Relaxed structures: Fm-3m LiCl(100) on Pmc21 ScAlN2(100) [wurtzite (11-20)]

7 cells of LiCl(100) on 3 of ScAlN2(100), with [013] along [01-1]; the film is strained by +1.2% and −4.3% in the plane and +1.2% along its normal. The learned potential PET-MAD placed the film on the substrate, for up to three pairs of terminations. DFT then relaxed up to 6 Å on each side of the interface, with the rest of the substrate held and the rest of the film rigid, and the same atoms of each slab alone.

The interface (36 Al, 56 Cl, 56 Li, 72 N and 36 Sc atoms), relaxed in r2SCAN+rVV10:
256
Lattice="4.9339 5.9155 0 -9.8678 5.9155 0 0 0 53.76" pbc="T T F"
N -3.016 2.082 7.239
N -5.483 3.836 7.239
N -0.549 3.836 7.239
N -7.95 7.997 7.239
N -3.016 7.997 7.239
N -5.483 9.751 7.239
Al 0.166 2.229 7.548
Al -2.301 3.689 7.548
Al 2.633 3.689 7.548
Al -4.768 8.144 7.548
Al 0.166 8.144 7.548
Al -2.301 9.604 7.548
N -0.335 1.103 8.943
N -7.736 4.816 8.943
N -2.802 4.816 8.943
N 2.132 4.816 8.943
Sc -4.945 4.914 8.858
Sc -0.011 4.914 8.858
Sc -7.413 6.919 8.856
Sc -2.479 6.919 8.856
Sc 2.455 6.919 8.856
N -5.269 7.018 8.943
N -0.335 7.018 8.943
Sc -4.945 10.83 8.858
N -2.963 2.114 10.546
N -5.431 3.802 10.545
N -0.497 3.802 10.545
N -7.897 8.029 10.546
N -2.963 8.029 10.546
N -5.431 9.717 10.545
Al 0.088 2.025 10.598
Al -2.38 3.891 10.597
Al 2.554 3.891 10.597
Al -4.846 7.941 10.598
Al 0.088 7.941 10.598
Al -2.38 9.806 10.597
N -0.308 1.085 12.225
N -7.709 4.83 12.225
N -2.775 4.83 12.225
N 2.159 4.83 12.225
Sc -4.937 4.878 12.225
Sc -0.003 4.878 12.225
Sc -7.404 6.953 12.225
N -5.242 7.001 12.225
Sc -2.47 6.953 12.225
N -0.308 7.001 12.225
Sc 2.464 6.953 12.225
Sc -4.937 10.793 12.225
Al 0.092 2.013 13.886
N -2.964 2.132 13.886
N -5.431 3.784 13.886
N -0.497 3.784 13.886
Al -2.375 3.903 13.886
Al 2.559 3.903 13.886
Al -4.842 7.928 13.886
Al 0.092 7.928 13.886
N -7.898 8.047 13.886
N -2.964 8.047 13.886
N -5.431 9.7 13.886
Al -2.375 9.818 13.886
N -0.308 1.085 15.546
N -7.709 4.83 15.546
N -2.775 4.83 15.546
N 2.159 4.83 15.546
Sc -4.937 4.878 15.546
Sc -0.003 4.878 15.546
Sc -7.404 6.953 15.546
N -5.242 7.001 15.546
Sc -2.47 6.953 15.546
N -0.308 7.001 15.546
Sc 2.464 6.953 15.546
Sc -4.937 10.793 15.546
Al 0.092 2.013 17.207
N -2.964 2.132 17.207
N -5.431 3.784 17.207
N -0.497 3.784 17.207
Al -2.375 3.903 17.207
Al 2.559 3.903 17.207
Al -4.842 7.928 17.207
Al 0.092 7.928 17.207
N -7.898 8.047 17.207
N -2.964 8.047 17.207
N -5.431 9.7 17.207
Al -2.375 9.818 17.207
N -0.308 1.085 18.868
N -7.709 4.83 18.868
N -2.775 4.83 18.868
N 2.159 4.83 18.868
Sc -4.937 4.878 18.868
Sc -0.003 4.878 18.868
Sc -7.404 6.953 18.868
N -5.242 7.001 18.868
Sc -2.47 6.953 18.868
N -0.308 7.001 18.868
Sc 2.464 6.953 18.868
Sc -4.937 10.793 18.868
Al 0.092 2.013 20.529
N -2.964 2.132 20.529
N -5.431 3.784 20.529
N -0.497 3.784 20.529
Al -2.375 3.903 20.529
Al 2.559 3.903 20.529
Al -4.842 7.928 20.529
Al 0.092 7.928 20.529
N -7.898 8.047 20.529
N -2.964 8.047 20.529
N -5.431 9.7 20.529
Al -2.375 9.818 20.529
N -0.357 1.11 22.145
N 2.121 4.853 22.107
N -7.712 4.827 22.173
Sc -4.959 4.843 22.224
N -2.776 4.845 22.181
Sc -0.044 4.895 22.21
Sc -7.388 6.953 22.195
N -5.236 6.975 22.176
Sc -2.501 6.963 22.217
N -0.312 7.016 22.205
Sc 2.425 6.965 22.209
Sc -4.916 10.831 22.153
Al 2.602 3.926 23.695
Al 0.046 2.066 23.757
N -7.948 8.11 23.805
N -5.391 9.684 23.772
N -2.954 2.197 23.894
N -5.507 3.77 23.923
Al -2.418 3.998 23.9
Al -4.899 7.884 23.868
Al 0.098 7.92 23.895
Al -2.462 9.805 23.866
N -0.515 3.859 23.962
N -2.994 7.985 23.96
N 2.358 5.056 25.184
N -0.245 1.012 25.313
N -7.839 4.913 25.41
N -3.052 4.967 25.414
N -5.581 7.031 25.408
Sc 0.353 4.854 25.54
Sc -5.189 5.056 25.513
N -0.243 6.819 25.47
Sc -2.361 6.884 25.548
Sc -7.782 6.954 25.506
Sc 2.619 7.03 25.484
Sc -5.106 10.773 25.454
Li -2.956 4.133 27.147
Li -5.547 7.541 27.25
Li -2.849 10.472 27.376
Li -0.088 7.076 27.464
Cl -2.131 8.246 27.831
Cl -5.123 9.734 27.912
Cl -2.587 1.777 28.045
Cl 1.257 4.252 28.019
Cl -5.108 5.296 28.202
Cl -8.247 6.843 28.215
Li -0.18 2.553 28.534
Li 3.161 5.362 28.559
Cl -1.625 5.088 28.653
Li -3.265 6.556 28.927
Li -8.673 6.635 30.829
Cl 3.749 5.456 30.886
Cl -0.374 2.783 30.983
Cl -7.484 4.525 31.042
Cl -3.937 3.718 31.128
Li 1.654 4.133 31.133
Li -1.754 4.919 31.066
Cl 0.304 6.281 31.133
Cl -3.29 7.126 31.118
Cl -6.701 7.979 31.108
Li -2.616 1.667 31.212
Li -5.424 5.776 31.167
Li -1.089 8.385 31.207
Li -4.679 9.266 31.161
Cl -2.532 1.605 33.654
Li -0.417 2.873 33.654
Li -3.942 3.718 33.654
Cl 1.697 4.14 33.654
Li -7.466 4.563 33.654
Cl -1.827 4.985 33.654
Li 3.812 5.408 33.654
Cl -5.351 5.83 33.654
Li 0.287 6.253 33.654
Cl -8.876 6.676 33.654
Li -3.237 7.098 33.654
Li -6.761 7.943 33.654
Cl -1.122 8.366 33.654
Cl -4.646 9.211 33.654
Li -2.532 1.605 36.227
Cl -0.417 2.873 36.227
Cl -3.942 3.718 36.227
Li 1.697 4.14 36.227
Cl -7.466 4.563 36.227
Li -1.827 4.985 36.227
Cl 3.812 5.408 36.227
Li -5.351 5.83 36.227
Cl 0.287 6.253 36.227
Li -8.876 6.676 36.227
Cl -3.237 7.098 36.227
Cl -6.761 7.943 36.227
Li -1.122 8.366 36.227
Li -4.646 9.211 36.227
Cl -2.532 1.605 38.8
Li -0.417 2.873 38.8
Li -3.942 3.718 38.8
Cl 1.697 4.14 38.8
Li -7.466 4.563 38.8
Cl -1.827 4.985 38.8
Li 3.812 5.408 38.8
Cl -5.351 5.83 38.8
Li 0.287 6.253 38.8
Cl -8.876 6.676 38.8
Li -3.237 7.098 38.8
Li -6.761 7.943 38.8
Cl -1.122 8.366 38.8
Cl -4.646 9.211 38.8
Li -2.532 1.605 41.373
Cl -0.417 2.873 41.373
Cl -3.942 3.718 41.373
Li 1.697 4.14 41.373
Cl -7.466 4.563 41.373
Li -1.827 4.985 41.373
Cl 3.812 5.408 41.373
Li -5.351 5.83 41.373
Cl 0.287 6.253 41.373
Li -8.876 6.676 41.373
Cl -3.237 7.098 41.373
Cl -6.761 7.943 41.373
Li -1.122 8.366 41.373
Li -4.646 9.211 41.373
Cl -2.532 1.604 43.916
Cl 1.697 4.14 43.916
Cl -1.827 4.985 43.916
Cl -5.351 5.83 43.916
Cl -8.875 6.675 43.916
Cl -1.122 8.365 43.916
Cl -4.646 9.21 43.916
Li -0.412 2.878 43.984
Li -3.936 3.723 43.984
Li -7.461 4.568 43.984
Li 3.817 5.413 43.984
Li 0.293 6.258 43.984
Li -3.232 7.103 43.984
Li -6.756 7.948 43.984
Li -2.531 1.608 46.361
Li 1.698 4.144 46.361
Li -1.826 4.989 46.361
Li -5.35 5.834 46.361
Li -8.875 6.679 46.361
Li -1.121 8.369 46.361
Li -4.646 9.214 46.361
Cl -0.416 2.871 46.544
Cl -3.94 3.716 46.544
Cl -7.464 4.561 46.544
Cl 3.813 5.406 46.544
Cl 0.289 6.251 46.544
Cl -3.235 7.097 46.544
Cl -6.759 7.942 46.544

The strained slab of Fm-3m LiCl(100) alone (56 Cl and 56 Li atoms), relaxed in r2SCAN+rVV10:
112
Lattice="4.9339 5.9155 0 -9.8678 5.9155 0 0 0 32" pbc="T T F"
Cl -2.557 1.614 6.969
Cl 1.679 4.148 6.968
Cl -1.846 4.995 6.966
Cl -5.369 5.838 6.973
Cl -8.891 6.679 6.967
Cl -1.147 8.38 6.97
Cl -4.668 9.218 6.971
Li -0.439 2.893 7.162
Li -3.956 3.725 7.164
Li -7.473 4.557 7.161
Li 3.793 5.415 7.162
Li 0.271 6.264 7.161
Li -3.268 7.113 7.162
Li -6.786 7.955 7.162
Li -2.554 1.619 9.517
Li 1.675 4.153 9.519
Li -1.85 5.008 9.519
Li -5.375 5.846 9.51
Li -8.893 6.684 9.509
Li -1.142 8.383 9.518
Li -4.67 9.224 9.519
Cl -0.437 2.879 9.596
Cl -3.96 3.727 9.601
Cl -7.485 4.572 9.598
Cl 3.79 5.416 9.597
Cl 0.266 6.263 9.596
Cl -3.257 7.107 9.598
Cl -6.781 7.954 9.598
Cl -2.552 1.614 12.144
Li -0.438 2.882 12.144
Li -3.962 3.727 12.144
Cl 1.677 4.149 12.144
Li -7.486 4.572 12.144
Cl -1.848 4.995 12.144
Li 3.791 5.417 12.144
Cl -5.372 5.84 12.144
Li 0.267 6.262 12.144
Cl -8.896 6.685 12.144
Li -3.257 7.107 12.144
Li -6.782 7.952 12.144
Cl -1.143 8.375 12.144
Cl -4.667 9.22 12.144
Li -2.552 1.614 14.717
Cl -0.438 2.882 14.717
Cl -3.962 3.727 14.717
Li 1.677 4.149 14.717
Cl -7.486 4.572 14.717
Li -1.848 4.995 14.717
Cl 3.791 5.417 14.717
Li -5.372 5.84 14.717
Cl 0.267 6.262 14.717
Li -8.896 6.685 14.717
Cl -3.257 7.107 14.717
Cl -6.782 7.952 14.717
Li -1.143 8.375 14.717
Li -4.667 9.22 14.717
Cl -2.552 1.614 17.29
Li -0.438 2.882 17.29
Li -3.962 3.727 17.29
Cl 1.677 4.149 17.29
Li -7.486 4.572 17.29
Cl -1.848 4.995 17.29
Li 3.791 5.417 17.29
Cl -5.372 5.84 17.29
Li 0.267 6.262 17.29
Cl -8.896 6.685 17.29
Li -3.257 7.107 17.29
Li -6.782 7.952 17.29
Cl -1.143 8.375 17.29
Cl -4.667 9.22 17.29
Li -2.552 1.614 19.863
Cl -0.438 2.882 19.863
Cl -3.962 3.727 19.863
Li 1.677 4.149 19.863
Cl -7.486 4.572 19.863
Li -1.848 4.995 19.863
Cl 3.791 5.417 19.863
Li -5.372 5.84 19.863
Cl 0.267 6.262 19.863
Li -8.896 6.685 19.863
Cl -3.257 7.107 19.863
Cl -6.782 7.952 19.863
Li -1.143 8.375 19.863
Li -4.667 9.22 19.863
Cl -2.552 1.613 22.407
Cl 1.677 4.149 22.407
Cl -1.847 4.994 22.407
Cl -5.372 5.839 22.407
Cl -8.896 6.684 22.407
Cl -1.142 8.374 22.407
Cl -4.667 9.219 22.407
Li -0.433 2.887 22.475
Li -3.957 3.732 22.475
Li -7.481 4.577 22.475
Li 3.796 5.422 22.475
Li 0.272 6.267 22.475
Li -3.252 7.112 22.475
Li -6.776 7.957 22.475
Li -2.552 1.617 24.852
Li 1.677 4.153 24.852
Li -1.847 4.998 24.852
Li -5.371 5.843 24.852
Li -8.895 6.688 24.852
Li -1.142 8.378 24.852
Li -4.666 9.223 24.852
Cl -0.436 2.88 25.034
Cl -3.961 3.725 25.034
Cl -7.485 4.571 25.034
Cl 3.793 5.415 25.034
Cl 0.269 6.261 25.034
Cl -3.256 7.106 25.034
Cl -6.78 7.951 25.034

The interface (36 Al, 56 Cl, 56 Li, 72 N and 36 Sc atoms), relaxed in r2SCAN+rVV10:
256
Lattice="4.9339 5.9155 0 -9.8678 5.9155 0 0 0 53.76" pbc="T T F"
Sc -4.967 4.91 7.166
Sc -0.033 4.91 7.166
Sc -7.434 6.927 7.165
Sc -2.5 6.927 7.165
Sc 2.434 6.927 7.165
Sc -4.967 10.825 7.166
N -0.392 0.983 7.3
N -7.79 4.938 7.301
N -2.856 4.938 7.301
N 2.078 4.938 7.301
N -5.326 6.899 7.3
N -0.392 6.899 7.3
Al 0.052 1.985 8.845
N -2.982 2.125 8.802
N -5.446 3.794 8.803
N -0.512 3.794 8.803
Al -2.413 3.933 8.844
Al 2.521 3.933 8.844
Al -4.882 7.901 8.845
Al 0.052 7.901 8.845
N -7.916 8.04 8.802
N -2.982 8.04 8.802
N -5.446 9.71 8.803
Al -2.413 9.849 8.844
N -0.313 1.086 10.531
N -7.714 4.832 10.532
N -2.78 4.832 10.532
N 2.154 4.832 10.532
Sc -4.944 4.878 10.507
Sc -0.01 4.878 10.507
Sc -7.414 6.955 10.505
N -5.247 7.002 10.531
Sc -2.48 6.955 10.505
N -0.313 7.002 10.531
Sc 2.454 6.955 10.505
Sc -4.944 10.793 10.507
Al 0.092 2.013 12.169
N -2.964 2.132 12.169
N -5.431 3.784 12.169
N -0.497 3.784 12.169
Al -2.375 3.903 12.169
Al 2.559 3.903 12.169
Al -4.842 7.928 12.169
Al 0.092 7.928 12.169
N -7.898 8.047 12.169
N -2.964 8.047 12.169
N -5.431 9.7 12.169
Al -2.375 9.818 12.169
N -0.308 1.085 13.83
N -7.709 4.83 13.83
N -2.775 4.83 13.83
N 2.159 4.83 13.83
Sc -4.937 4.878 13.83
Sc -0.003 4.878 13.83
Sc -7.404 6.953 13.83
N -5.242 7.001 13.83
Sc -2.47 6.953 13.83
N -0.308 7.001 13.83
Sc 2.464 6.953 13.83
Sc -4.937 10.793 13.83
Al 0.092 2.013 15.491
N -2.964 2.132 15.491
N -5.431 3.784 15.491
N -0.497 3.784 15.491
Al -2.375 3.903 15.491
Al 2.559 3.903 15.491
Al -4.842 7.928 15.491
Al 0.092 7.928 15.491
N -7.898 8.047 15.491
N -2.964 8.047 15.491
N -5.431 9.7 15.491
Al -2.375 9.818 15.491
N -0.308 1.085 17.152
N -7.709 4.83 17.152
N -2.775 4.83 17.152
N 2.159 4.83 17.152
Sc -4.937 4.878 17.152
Sc -0.003 4.878 17.152
Sc -7.404 6.953 17.152
N -5.242 7.001 17.152
Sc -2.47 6.953 17.152
N -0.308 7.001 17.152
Sc 2.464 6.953 17.152
Sc -4.937 10.793 17.152
Al 0.092 2.013 18.813
N -2.964 2.132 18.813
N -5.431 3.784 18.813
N -0.497 3.784 18.813
Al -2.375 3.903 18.813
Al 2.559 3.903 18.813
Al -4.842 7.928 18.813
Al 0.092 7.928 18.813
N -7.898 8.047 18.813
N -2.964 8.047 18.813
N -5.431 9.7 18.813
Al -2.375 9.818 18.813
N -0.308 1.085 20.474
N -7.709 4.83 20.474
N -2.775 4.83 20.474
N 2.159 4.83 20.474
Sc -4.937 4.878 20.474
Sc -0.003 4.878 20.474
Sc -7.404 6.953 20.474
N -5.242 7.001 20.474
Sc -2.47 6.953 20.474
N -0.308 7.001 20.474
Sc 2.464 6.953 20.474
Sc -4.937 10.793 20.474
Al 0.086 2.034 22.122
N -2.936 2.118 22.146
N -5.433 3.792 22.144
N -0.488 3.812 22.149
Al -2.372 3.901 22.098
Al 2.579 3.89 22.115
Al -4.841 7.927 22.093
Al 0.11 7.941 22.111
N -7.901 8.04 22.14
N -2.959 8.021 22.143
Al -2.385 9.803 22.118
N -5.406 9.712 22.151
N -2.856 4.826 23.714
N -5.328 6.985 23.708
N -0.306 1.12 23.815
N -7.743 4.82 23.77
N 2.22 4.822 23.779
Sc -4.993 4.885 23.849
Sc 0.072 4.909 23.825
Sc -7.471 6.941 23.836
Sc -2.416 6.9 23.807
Sc 2.477 6.936 23.835
N -0.27 6.997 23.755
Sc -4.966 10.826 23.846
Al -2.297 3.757 25.106
Al -4.733 8.08 25.056
Al 0.11 2.228 25.323
Al 2.634 3.795 25.318
Al 0.148 8.026 25.273
Al -2.362 9.66 25.259
N -0.553 3.903 25.432
N -2.992 7.963 25.395
N -2.966 2.134 25.458
N -5.486 3.769 25.481
N -7.945 8.051 25.476
N -5.414 9.677 25.477
Li -7.868 7.092 27.108
Cl 2.273 5.009 27.274
Li 2.222 7.415 27.261
Cl -7.744 4.848 27.372
Cl -0.251 7.062 27.423
Li -5.126 9.865 27.412
Li -5.684 3.514 27.46
Cl -0.289 1.633 27.716
Cl -3.77 4.344 28.493
Li -2.03 5.955 28.493
Li 1.284 3.415 28.639
Cl -6.558 8.104 28.669
Cl -3.242 7.819 28.81
Li -4.959 6.388 28.914
Cl 1.673 4.532 30.899
Li -3.828 4.084 30.982
Cl -1.661 5.389 31.032
Cl -2.449 1.974 31.117
Li -3.17 7.683 31.132
Li -6.66 8.328 31.134
Cl -8.837 7.115 31.198
Cl -1.011 8.812 31.237
Li -7.446 4.963 31.339
Li 3.888 5.841 31.278
Cl -5.297 6.208 31.251
Li 0.337 6.75 31.294
Cl -4.643 9.721 31.262
Li -0.404 3.245 31.386
Li -2.471 2.033 33.76
Cl -0.357 3.3 33.76
Cl -3.881 4.146 33.76
Li 1.758 4.568 33.76
Cl -7.405 4.991 33.76
Li -1.766 5.413 33.76
Cl 3.873 5.836 33.76
Li -5.29 6.258 33.76
Cl 0.348 6.681 33.76
Li -8.815 7.103 33.76
Cl -3.176 7.526 33.76
Cl -6.7 8.371 33.76
Li -1.061 8.793 33.76
Li -4.586 9.639 33.76
Cl -2.471 2.033 36.333
Li -0.357 3.3 36.333
Li -3.881 4.146 36.333
Cl 1.758 4.568 36.333
Li -7.405 4.991 36.333
Cl -1.766 5.413 36.333
Li 3.873 5.836 36.333
Cl -5.29 6.258 36.333
Li 0.348 6.681 36.333
Cl -8.815 7.103 36.333
Li -3.176 7.526 36.333
Li -6.7 8.371 36.333
Cl -1.061 8.793 36.333
Cl -4.586 9.639 36.333
Li -2.471 2.033 38.906
Cl -0.357 3.3 38.906
Cl -3.881 4.146 38.906
Li 1.758 4.568 38.906
Cl -7.405 4.991 38.906
Li -1.766 5.413 38.906
Cl 3.873 5.836 38.906
Li -5.29 6.258 38.906
Cl 0.348 6.681 38.906
Li -8.815 7.103 38.906
Cl -3.176 7.526 38.906
Cl -6.7 8.371 38.906
Li -1.061 8.793 38.906
Li -4.586 9.639 38.906
Cl -2.471 2.033 41.479
Li -0.357 3.3 41.479
Li -3.881 4.146 41.479
Cl 1.758 4.568 41.479
Li -7.405 4.991 41.479
Cl -1.766 5.413 41.479
Li 3.873 5.836 41.479
Cl -5.29 6.258 41.479
Li 0.348 6.681 41.479
Cl -8.815 7.103 41.479
Li -3.176 7.526 41.479
Li -6.7 8.371 41.479
Cl -1.061 8.793 41.479
Cl -4.586 9.639 41.479
Cl -0.356 3.3 44.023
Cl -3.88 4.145 44.023
Cl -7.405 4.99 44.023
Cl 3.873 5.835 44.023
Cl 0.349 6.68 44.023
Cl -3.176 7.525 44.023
Cl -6.7 8.37 44.023
Li -2.466 2.038 44.091
Li 1.763 4.573 44.091
Li -1.761 5.418 44.091
Li -5.285 6.263 44.091
Li -8.809 7.108 44.091
Li -1.056 8.799 44.091
Li -4.58 9.644 44.091
Li -0.356 3.304 46.468
Li -3.88 4.149 46.468
Li -7.404 4.994 46.468
Li 3.873 5.839 46.468
Li 0.349 6.684 46.468
Li -3.175 7.529 46.468
Li -6.699 8.374 46.468
Cl -2.469 2.031 46.65
Cl 1.76 4.567 46.65
Cl -1.765 5.412 46.65
Cl -5.289 6.257 46.65
Cl -8.813 7.102 46.65
Cl -1.06 8.792 46.65
Cl -4.584 9.637 46.65
